Relaxed structures: amorphous Er0.6Sr0.4O1.3 on GaN

The learned potential PET-MAD made the insulator by melting and quenching. DFT then relaxed each cell, the stacks only partly.

A periodic stack with two interfaces, and hydrogen caps where the channel is cut (Er28Ga120H18N120O70Sr19), relaxed in r2SCAN:
375
Lattice="9.5674 5.5237 0 -9.5674 5.5237 0 0 0 49.618" pbc="T T T"
Ga -6.369 5.539 0.258
Ga 0.02 5.544 0.276
N 0.036 1.866 0.649
N -7.993 4.647 0.633
N -4.758 4.596 0.579
N -1.612 4.643 0.598
N 1.619 4.603 0.613
Ga 6.373 5.498 0.577
N -6.292 7.393 0.625
N -3.171 7.385 0.612
N 0.067 7.401 0.613
N 3.221 7.403 0.631
N -3.153 1.857 0.659
N 4.729 4.623 0.651
N -1.577 10.093 0.693
Ga -3.191 7.366 2.538
Ga 3.193 7.37 2.547
Ga 0.006 1.845 2.566
Ga -3.187 1.885 2.625
Ga 3.203 1.858 2.588
Ga -4.766 4.596 2.569
Ga -1.613 4.606 2.582
Ga 1.611 4.595 2.587
Ga 4.734 4.581 2.619
Ga 0.013 7.387 2.587
Ga -1.557 10.102 2.645
Ga 1.582 10.124 2.592
N 0 0 3.237
N -4.784 2.762 3.237
N -1.595 2.762 3.237
N 1.595 2.762 3.237
N 4.784 2.762 3.237
N -6.378 5.524 3.237
N -3.189 5.524 3.237
N 0 5.524 3.237
N 3.189 5.524 3.237
N 6.378 5.524 3.237
N -1.595 8.286 3.237
N 1.595 8.286 3.237
Ga 0 0 5.194
Ga -4.784 2.762 5.194
Ga -1.595 2.762 5.194
Ga 1.595 2.762 5.194
Ga 4.784 2.762 5.194
Ga -6.378 5.524 5.194
Ga -3.189 5.524 5.194
Ga 0 5.524 5.194
Ga 3.189 5.524 5.194
Ga 6.378 5.524 5.194
Ga -1.595 8.286 5.194
Ga 1.595 8.286 5.194
N -3.189 1.841 5.835
N 0 1.841 5.835
N 3.189 1.841 5.835
N -7.973 4.603 5.835
N -4.784 4.603 5.835
N -1.595 4.603 5.835
N 1.595 4.603 5.835
N 4.784 4.603 5.835
N 7.973 4.603 5.835
N -3.189 7.365 5.835
N 0 7.365 5.835
N 3.189 7.365 5.835
Ga -3.189 1.841 7.792
Ga 0 1.841 7.792
Ga 3.189 1.841 7.792
Ga -7.973 4.603 7.792
Ga -4.784 4.603 7.792
Ga -1.595 4.603 7.792
Ga 1.595 4.603 7.792
Ga 4.784 4.603 7.792
Ga 7.973 4.603 7.792
Ga -3.189 7.365 7.792
Ga 0 7.365 7.792
Ga 3.189 7.365 7.792
N 0 0 8.432
N -4.784 2.762 8.432
N -1.595 2.762 8.432
N 1.595 2.762 8.432
N 4.784 2.762 8.432
N -6.378 5.524 8.432
N -3.189 5.524 8.432
N 0 5.524 8.432
N 3.189 5.524 8.432
N 6.378 5.524 8.432
N -1.595 8.286 8.432
N 1.595 8.286 8.432
Ga 0 0 10.389
Ga -4.784 2.762 10.389
Ga -1.595 2.762 10.389
Ga 1.595 2.762 10.389
Ga 4.784 2.762 10.389
Ga -6.378 5.524 10.389
Ga -3.189 5.524 10.389
Ga 0 5.524 10.389
Ga 3.189 5.524 10.389
Ga 6.378 5.524 10.389
Ga -1.595 8.286 10.389
Ga 1.595 8.286 10.389
N -3.189 1.841 11.029
N 0 1.841 11.029
N 3.189 1.841 11.029
N -7.973 4.603 11.029
N -4.784 4.603 11.029
N -1.595 4.603 11.029
N 1.595 4.603 11.029
N 4.784 4.603 11.029
N 7.973 4.603 11.029
N -3.189 7.365 11.029
N 0 7.365 11.029
N 3.189 7.365 11.029
H -3.189 1.841 12.049
H 0 1.841 12.049
H 3.189 1.841 12.049
H -7.973 4.603 12.049
H -1.595 4.603 12.049
H 4.784 4.603 12.049
H -3.189 7.365 12.049
H 0 7.365 12.049
H 3.189 7.365 12.049
H -3.189 1.841 16.009
H 0 1.841 16.009
H 3.189 1.841 16.009
H -7.973 4.603 16.009
H -1.595 4.603 16.009
H 4.784 4.603 16.009
H -3.189 7.365 16.009
H 0 7.365 16.009
H 3.189 7.365 16.009
N -3.189 1.841 17.029
N 0 1.841 17.029
N 3.189 1.841 17.029
N -7.973 4.603 17.029
N -4.784 4.603 17.029
N -1.595 4.603 17.029
N 1.595 4.603 17.029
N 4.784 4.603 17.029
N 7.973 4.603 17.029
N -3.189 7.365 17.029
N 0 7.365 17.029
N 3.189 7.365 17.029
Ga 0 0 17.669
Ga -4.784 2.762 17.669
Ga -1.595 2.762 17.669
Ga 1.595 2.762 17.669
Ga 4.784 2.762 17.669
Ga -6.378 5.524 17.669
Ga -3.189 5.524 17.669
Ga 0 5.524 17.669
Ga 3.189 5.524 17.669
Ga 6.378 5.524 17.669
Ga -1.595 8.286 17.669
Ga 1.595 8.286 17.669
N 0 0 19.626
N -4.784 2.762 19.626
N -1.595 2.762 19.626
N 1.595 2.762 19.626
N 4.784 2.762 19.626
N -6.378 5.524 19.626
N -3.189 5.524 19.626
N 0 5.524 19.626
N 3.189 5.524 19.626
N 6.378 5.524 19.626
N -1.595 8.286 19.626
N 1.595 8.286 19.626
Ga -3.189 1.841 20.266
Ga 0 1.841 20.266
Ga 3.189 1.841 20.266
Ga -7.973 4.603 20.266
Ga -4.784 4.603 20.266
Ga -1.595 4.603 20.266
Ga 1.595 4.603 20.266
Ga 4.784 4.603 20.266
Ga 7.973 4.603 20.266
Ga -3.189 7.365 20.266
Ga 0 7.365 20.266
Ga 3.189 7.365 20.266
N -3.189 1.841 22.223
N 0 1.841 22.223
N 3.189 1.841 22.223
N -7.973 4.603 22.223
N -4.784 4.603 22.223
N -1.595 4.603 22.223
N 1.595 4.603 22.223
N 4.784 4.603 22.223
N 7.973 4.603 22.223
N -3.189 7.365 22.223
N 0 7.365 22.223
N 3.189 7.365 22.223
Ga 0 0 22.863
Ga -4.784 2.762 22.863
Ga -1.595 2.762 22.863
Ga 1.595 2.762 22.863
Ga 4.784 2.762 22.863
Ga -6.378 5.524 22.863
Ga -3.189 5.524 22.863
Ga 0 5.524 22.863
Ga 3.189 5.524 22.863
Ga 6.378 5.524 22.863
Ga -1.595 8.286 22.863
Ga 1.595 8.286 22.863
N 0 0 24.82
N -4.784 2.762 24.82
N -1.595 2.762 24.82
N 1.595 2.762 24.82
N 4.784 2.762 24.82
N -6.378 5.524 24.82
N -3.189 5.524 24.82
N 0 5.524 24.82
N 3.189 5.524 24.82
N 6.378 5.524 24.82
N -1.595 8.286 24.82
N 1.595 8.286 24.82
Ga 3.182 1.878 25.438
Ga -4.755 4.588 25.42
Ga 0 1.842 25.509
Ga -1.597 4.6 25.468
Ga 1.588 4.599 25.48
Ga 4.794 4.609 25.47
Ga 7.963 4.6 25.529
Ga -3.181 7.363 25.476
Ga -0.011 7.364 25.482
Ga 3.188 7.362 25.469
Ga 6.369 7.358 25.495
Ga 1.563 10.107 25.458
N 3.147 1.862 27.428
N -4.78 4.593 27.371
N -1.625 4.582 27.395
N 1.567 4.567 27.419
N 4.791 4.584 27.391
N -3.194 7.343 27.396
N 3.17 7.34 27.394
N -0.026 7.356 27.413
N 6.313 7.362 27.438
N -0.012 1.825 27.474
N 7.958 4.598 27.496
N 1.581 10.092 27.485
Ga -6.37 5.526 27.642
Ga -1.654 2.748 28.05
Ga -0.035 5.508 28.029
Ga 3.183 5.486 28.008
Ga -4.759 8.282 28.033
Ga -3.187 5.523 28.085
Ga 1.578 8.188 28.103
Ga 4.716 8.286 28.095
Ga 1.554 2.764 28.179
Ga 6.324 5.519 28.175
Ga 9.543 5.514 28.178
Ga -1.623 8.258 28.154
O -0.135 5.438 29.849
O 3.235 5.39 29.807
O -4.815 8.17 29.832
O -1.725 2.719 29.891
O -5.156 3.028 29.898
O -3.35 5.42 29.891
O 1.584 8.041 29.935
O -9.45 5.522 30.032
O 6.299 5.64 29.989
O -1.684 8.011 29.951
O 1.581 2.814 30.086
Sr -7.368 4.594 30.956
Er -0.144 3.723 31.073
Er 3.357 3.664 31.075
Er 7.946 6.14 31.094
Er -3.496 3.638 31.187
Er 3.373 6.979 31.211
Er -3.439 7.168 31.205
Er -0.076 7.155 31.156
O -1.658 2.703 32.404
O 4.869 7.908 32.548
O 0.061 5.269 32.579
O 3.148 5.254 32.631
O -3.837 5.35 32.554
O -1.734 7.433 32.578
O 1.84 7.825 32.592
O -5.19 7.974 32.564
O 8.033 5.118 33.084
O -6.881 5.015 33.259
Sr -1.918 5.232 33.985
Er -5.29 6.35 33.992
Er 1.317 6.239 34.077
Sr 6.67 6.948 34.058
Er 3.54 8.633 34.111
Sr -8.92 5.817 34.281
Er -1.729 8.648 34.306
Sr 4.187 4.175 34.529
O -3.623 7.868 34.998
O -0.54 6.944 35.153
O -4.766 4.562 35.418
O -6.946 6.882 35.443
O 4.679 7.108 35.416
O 2.119 4.945 35.579
O 2.056 7.985 35.625
O -0.555 9.919 35.869
O -2.006 2.289 36.097
Er -3.843 3.13 36.82
Er 3.165 6.425 36.905
Sr -6.723 4.943 37
Er 0.23 8.125 36.985
Sr 2.325 3.002 37.193
Sr -3.681 6.939 37.256
O 4.277 4.538 37.392
Sr -1.061 0.701 37.59
O -2.861 4.701 37.911
Er -0.764 4.882 38.135
O -1.368 7.137 38.052
O 4.018 8.167 38.129
O 1.451 6.617 38.322
O 0.289 2.864 38.534
O 1.057 9.701 38.533
O -6.128 6.626 38.568
Er 5.167 4.404 39.274
O 7.057 5.477 39.402
O -3.76 7.92 39.547
Er 2.426 8.388 39.63
Sr 1.409 0.928 40.11
O -0.959 5.278 40.148
Er -1.812 7.249 40.196
Er -5.102 6.263 40.478
O 3.697 4.648 40.742
O -6.384 4.513 40.889
Sr 1.346 5.107 40.901
Er 7.646 5.203 41.402
O 1.829 7.391 41.451
Sr -2.322 3.927 41.55
O -3.225 6.247 41.72
O -6.405 7.265 41.805
O -1.244 8.585 41.827
O 0.053 0.315 41.992
O -2.39 1.452 42.616
Er 3.894 3.582 42.609
O 5.978 4.287 42.574
O -0.305 3.935 42.707
Sr 0.903 9.142 42.743
Sr 3.473 7.056 43.243
Er -2.717 7.733 43.378
O 2.431 4.826 43.506
Er -0.309 1.889 43.571
Sr -6.169 5.811 44.064
Er 0.343 5.328 44.292
Er 6.518 5.569 44.27
O -4.711 7.782 44.44
O -1.853 6.274 44.795
O 1.507 7.394 44.79
O 1.071 0.632 44.886
O -5.434 3.566 44.865
O -2.168 9.248 45.069
O -1.71 1.429 45.308
O 4.773 6.048 45.332
O 0.389 3.581 45.376
Sr -3.015 3.896 46.056
Sr 3.231 3.911 46.168
Sr 0.124 9.261 46.23
Er 3.309 7.631 46.364
Er -2.997 7.56 46.462
Er 0.194 1.839 46.618
Sr 6.603 6.173 47.256
O -3.312 5.713 47.642
O 5.102 3.142 47.687
O 3.062 5.758 47.698
O 5.053 8.068 47.707
O 1.937 8.64 47.742
O 1.865 2.539 47.79
O -1.563 2.717 47.77
O 9.147 5.562 47.805
O -1.425 8.161 47.758
Ga -3.201 5.583 49.437
Ga 4.853 2.813 49.453
Ga 3.17 5.601 49.473
Ga -1.569 8.267 49.537
Ga 1.673 8.335 49.488
Ga 4.803 8.271 49.486
Ga -0.034 0.034 49.56
Ga 1.65 2.744 49.551
Ga -1.539 2.786 49.556

A periodic stack with two interfaces, and hydrogen caps where the channel is cut (Er28Ga120H18N120O70Sr19), relaxed in r2SCAN:
375
Lattice="9.5674 5.5237 0 -9.5674 5.5237 0 0 0 48.8505" pbc="T T T"
Ga 0.06 5.436 0.021
Ga 3.344 5.602 0.008
Ga -1.641 8.347 0.028
Ga 1.559 8.273 0.009
Ga -4.805 2.818 0.428
N 0.023 1.891 0.578
N -1.557 4.549 0.633
N -7.958 4.603 0.593
N 1.72 4.648 0.629
N 4.863 4.55 0.61
N -4.73 4.679 0.577
N 8.05 4.659 0.632
N -0.039 7.338 0.601
N 6.358 7.341 0.592
N -6.378 7.352 0.646
N -3.178 7.357 0.65
N 3.163 7.416 0.724
Ga 0.006 1.849 2.535
Ga 3.188 1.847 2.573
Ga -7.977 4.61 2.553
Ga -1.593 4.592 2.569
Ga 1.612 4.602 2.573
Ga 4.799 4.586 2.562
Ga 7.991 4.614 2.575
Ga -4.777 4.655 2.599
Ga 6.405 7.346 2.602
Ga -3.192 7.367 2.577
Ga -0.013 7.359 2.571
Ga 3.161 7.357 2.663
N 0 0 3.237
N -4.784 2.762 3.237
N -1.595 2.762 3.237
N 1.595 2.762 3.237
N 4.784 2.762 3.237
N -6.378 5.524 3.237
N -3.189 5.524 3.237
N 0 5.524 3.237
N 3.189 5.524 3.237
N 6.378 5.524 3.237
N -1.595 8.286 3.237
N 1.595 8.286 3.237
Ga 0 0 5.194
Ga -4.784 2.762 5.194
Ga -1.595 2.762 5.194
Ga 1.595 2.762 5.194
Ga 4.784 2.762 5.194
Ga -6.378 5.524 5.194
Ga -3.189 5.524 5.194
Ga 0 5.524 5.194
Ga 3.189 5.524 5.194
Ga 6.378 5.524 5.194
Ga -1.595 8.286 5.194
Ga 1.595 8.286 5.194
N -3.189 1.841 5.835
N 0 1.841 5.835
N 3.189 1.841 5.835
N -7.973 4.603 5.835
N -4.784 4.603 5.835
N -1.595 4.603 5.835
N 1.595 4.603 5.835
N 4.784 4.603 5.835
N 7.973 4.603 5.835
N -3.189 7.365 5.835
N 0 7.365 5.835
N 3.189 7.365 5.835
Ga -3.189 1.841 7.792
Ga 0 1.841 7.792
Ga 3.189 1.841 7.792
Ga -7.973 4.603 7.792
Ga -4.784 4.603 7.792
Ga -1.595 4.603 7.792
Ga 1.595 4.603 7.792
Ga 4.784 4.603 7.792
Ga 7.973 4.603 7.792
Ga -3.189 7.365 7.792
Ga 0 7.365 7.792
Ga 3.189 7.365 7.792
N 0 0 8.432
N -4.784 2.762 8.432
N -1.595 2.762 8.432
N 1.595 2.762 8.432
N 4.784 2.762 8.432
N -6.378 5.524 8.432
N -3.189 5.524 8.432
N 0 5.524 8.432
N 3.189 5.524 8.432
N 6.378 5.524 8.432
N -1.595 8.286 8.432
N 1.595 8.286 8.432
Ga 0 0 10.389
Ga -4.784 2.762 10.389
Ga -1.595 2.762 10.389
Ga 1.595 2.762 10.389
Ga 4.784 2.762 10.389
Ga -6.378 5.524 10.389
Ga -3.189 5.524 10.389
Ga 0 5.524 10.389
Ga 3.189 5.524 10.389
Ga 6.378 5.524 10.389
Ga -1.595 8.286 10.389
Ga 1.595 8.286 10.389
N -3.189 1.841 11.029
N 0 1.841 11.029
N 3.189 1.841 11.029
N -7.973 4.603 11.029
N -4.784 4.603 11.029
N -1.595 4.603 11.029
N 1.595 4.603 11.029
N 4.784 4.603 11.029
N 7.973 4.603 11.029
N -3.189 7.365 11.029
N 0 7.365 11.029
N 3.189 7.365 11.029
H -3.189 1.841 12.049
H 0 1.841 12.049
H 3.189 1.841 12.049
H -7.973 4.603 12.049
H -1.595 4.603 12.049
H 4.784 4.603 12.049
H -3.189 7.365 12.049
H 0 7.365 12.049
H 3.189 7.365 12.049
H -3.189 1.841 16.009
H 0 1.841 16.009
H 3.189 1.841 16.009
H -7.973 4.603 16.009
H -1.595 4.603 16.009
H 4.784 4.603 16.009
H -3.189 7.365 16.009
H 0 7.365 16.009
H 3.189 7.365 16.009
N -3.189 1.841 17.029
N 0 1.841 17.029
N 3.189 1.841 17.029
N -7.973 4.603 17.029
N -4.784 4.603 17.029
N -1.595 4.603 17.029
N 1.595 4.603 17.029
N 4.784 4.603 17.029
N 7.973 4.603 17.029
N -3.189 7.365 17.029
N 0 7.365 17.029
N 3.189 7.365 17.029
Ga 0 0 17.669
Ga -4.784 2.762 17.669
Ga -1.595 2.762 17.669
Ga 1.595 2.762 17.669
Ga 4.784 2.762 17.669
Ga -6.378 5.524 17.669
Ga -3.189 5.524 17.669
Ga 0 5.524 17.669
Ga 3.189 5.524 17.669
Ga 6.378 5.524 17.669
Ga -1.595 8.286 17.669
Ga 1.595 8.286 17.669
N 0 0 19.626
N -4.784 2.762 19.626
N -1.595 2.762 19.626
N 1.595 2.762 19.626
N 4.784 2.762 19.626
N -6.378 5.524 19.626
N -3.189 5.524 19.626
N 0 5.524 19.626
N 3.189 5.524 19.626
N 6.378 5.524 19.626
N -1.595 8.286 19.626
N 1.595 8.286 19.626
Ga -3.189 1.841 20.266
Ga 0 1.841 20.266
Ga 3.189 1.841 20.266
Ga -7.973 4.603 20.266
Ga -4.784 4.603 20.266
Ga -1.595 4.603 20.266
Ga 1.595 4.603 20.266
Ga 4.784 4.603 20.266
Ga 7.973 4.603 20.266
Ga -3.189 7.365 20.266
Ga 0 7.365 20.266
Ga 3.189 7.365 20.266
N -3.189 1.841 22.223
N 0 1.841 22.223
N 3.189 1.841 22.223
N -7.973 4.603 22.223
N -4.784 4.603 22.223
N -1.595 4.603 22.223
N 1.595 4.603 22.223
N 4.784 4.603 22.223
N 7.973 4.603 22.223
N -3.189 7.365 22.223
N 0 7.365 22.223
N 3.189 7.365 22.223
Ga 0 0 22.863
Ga -4.784 2.762 22.863
Ga -1.595 2.762 22.863
Ga 1.595 2.762 22.863
Ga 4.784 2.762 22.863
Ga -6.378 5.524 22.863
Ga -3.189 5.524 22.863
Ga 0 5.524 22.863
Ga 3.189 5.524 22.863
Ga 6.378 5.524 22.863
Ga -1.595 8.286 22.863
Ga 1.595 8.286 22.863
N 0 0 24.82
N -4.784 2.762 24.82
N -1.595 2.762 24.82
N 1.595 2.762 24.82
N 4.784 2.762 24.82
N -6.378 5.524 24.82
N -3.189 5.524 24.82
N 0 5.524 24.82
N 3.189 5.524 24.82
N 6.378 5.524 24.82
N -1.595 8.286 24.82
N 1.595 8.286 24.82
Ga -1.622 4.576 25.407
Ga 1.619 4.58 25.437
Ga -0.009 7.404 25.435
Ga -3.184 1.846 25.524
Ga 0.006 1.833 25.529
Ga 3.189 1.873 25.454
Ga -4.759 4.593 25.456
Ga 4.779 4.587 25.511
Ga 7.962 4.623 25.512
Ga -3.186 7.37 25.494
Ga 3.205 7.362 25.505
Ga 1.558 10.121 25.474
N -1.604 4.558 27.332
N 3.167 1.851 27.415
N -4.752 4.641 27.445
N 1.56 4.564 27.398
N -3.153 7.362 27.421
N -0.026 7.408 27.427
N 0.033 1.798 27.468
N -3.181 1.886 27.491
N 4.713 4.513 27.463
N 7.908 4.668 27.456
N 3.232 7.359 27.451
N 1.543 10.113 27.498
Ga -0.036 5.532 27.573
Ga -6.398 5.526 27.695
Ga -3.104 5.539 28.121
Ga 3.141 5.491 28.114
Ga 6.241 5.548 28.111
Ga 1.618 8.24 28.117
Ga -1.633 8.369 28.133
Ga 1.578 2.731 28.226
Ga -4.759 2.81 28.185
Ga -1.523 2.759 28.174
Ga -4.765 8.161 28.179
Ga 9.477 5.533 28.27
O -1.116 2.955 29.921
O -2.58 5.464 29.852
O 2.718 5.483 29.882
O 5.715 5.659 29.882
O -4.715 7.581 29.937
O 1.648 8.109 29.907
O -1.713 8.665 29.938
O 1.795 2.761 30.029
O -4.855 3.148 30.005
O 9.285 5.475 30.119
Sr 0.231 5.009 30.78
Er 3.327 7.27 30.976
Er -2.738 7.186 31.125
Sr 3.69 3.729 31.249
Er 7.198 5.094 31.169
Sr -5.689 5.286 31.356
Sr -2.79 3.415 31.472
Sr 0.363 1.718 31.613
Sr 0.355 8.991 31.61
O -0.776 6.82 32.075
O 2.737 8.854 32.437
O -3.358 9.029 32.446
O 7.049 6.703 32.566
O -3.533 5.715 32.66
O -0.57 3.86 32.827
O 3.074 5.991 32.769
O -6.508 6.914 33.002
O 0.235 10.779 33.629
Er -1.241 5.735 33.93
Er -4.494 7.267 33.977
Sr 5.159 5.664 34.145
Er 2.196 7.62 34.222
Sr -1.046 1.923 34.616
Er -7.407 5.782 34.774
O 0.138 7.3 34.814
Sr -1.432 9.325 34.895
O 4.615 3.569 35.109
Sr 2.115 4.017 35.266
O -2.646 6.997 35.28
O 3.139 6.305 35.687
O -5.439 6.407 35.685
O 2.741 9.192 35.688
O 1.094 1.812 35.787
O 6.968 5.919 35.756
O -0.568 4.654 35.859
Er -0.799 6.625 36.931
Er -4.124 8.066 36.883
Sr -4.705 4.731 37.169
Er 2.978 7.619 37.323
O -2.031 8.386 37.575
Er 6.372 6.079 37.753
O 0.886 7.664 37.841
O 5.087 7.85 38.105
Sr 0.036 2.95 38.165
O 5.229 4.261 38.301
O -1.261 0.782 38.596
O -4.416 6.79 38.616
Sr 0.482 9.97 38.704
O -6.511 4.396 38.76
O -0.829 5.547 38.911
O 2.345 2.931 39.002
O 2.939 6.389 39.43
Er -6.346 6.529 39.731
Er 3.791 4.323 39.834
Er -2.793 8.282 39.766
Er 0.807 6.959 39.907
Er 3.906 8.386 40.261
O -0.749 8.642 40.368
Er -1.434 4.955 40.872
O -8.291 6.053 40.949
O -0.992 2.916 40.966
O 6.08 4.484 41.026
Sr 8.239 6.121 40.951
O 3.883 2.43 41.24
O 1.943 8.378 41.188
O 0.569 5.37 41.429
O -2.696 6.736 41.356
O -5.411 4.736 41.606
O 4.905 7.27 41.864
Sr 1.18 2.833 42.027
Er -7.486 4.7 42.532
Er -4.497 6.593 42.614
Er 5.536 5.463 42.937
Sr 2.105 6.57 42.918
Sr -1.385 8.141 42.935
Er -4.546 3.26 43.491
O -3.333 4.955 43.826
O 2.885 8.591 43.809
O 3.722 4.96 43.855
O 7.28 4.617 44.072
O -6.226 6.104 44.119
O 0.07 6.63 44.33
O -3.563 7.591 44.337
O 0.127 2.246 44.416
O 6.278 7.151 44.402
O 0.798 10.458 44.397
Sr -1.363 4.158 45.234
Er 8.401 6.075 45.254
Er 1.764 1.352 45.59
Er -4.442 5.936 45.707
Er 2.393 9.422 45.682
O -4.942 3.636 45.766
Er 6.145 3.614 45.812
Sr 2.326 4.932 45.861
Er -0.367 7.141 46.283
Er 5.578 7.34 46.395
O 0.261 0.262 46.897
O -1.976 2.554 46.92
O 6.667 5.484 46.911
O -6.416 5.582 46.927
O -2.7 5.654 46.935
O 1.88 2.93 46.983
O 0.17 5.283 47.045
O -4.756 7.952 46.956
O 1.446 8.064 47.018
O -1.779 8.517 47.034
O 3.882 6.098 47.159
Ga 0.057 0.061 48.709
Ga -1.583 2.746 48.708
Ga -3.042 5.56 48.734
Ga 1.652 2.804 48.775
Ga 6.447 5.464 48.773
Ga -6.388 5.558 48.772
Ga -4.793 8.209 48.775
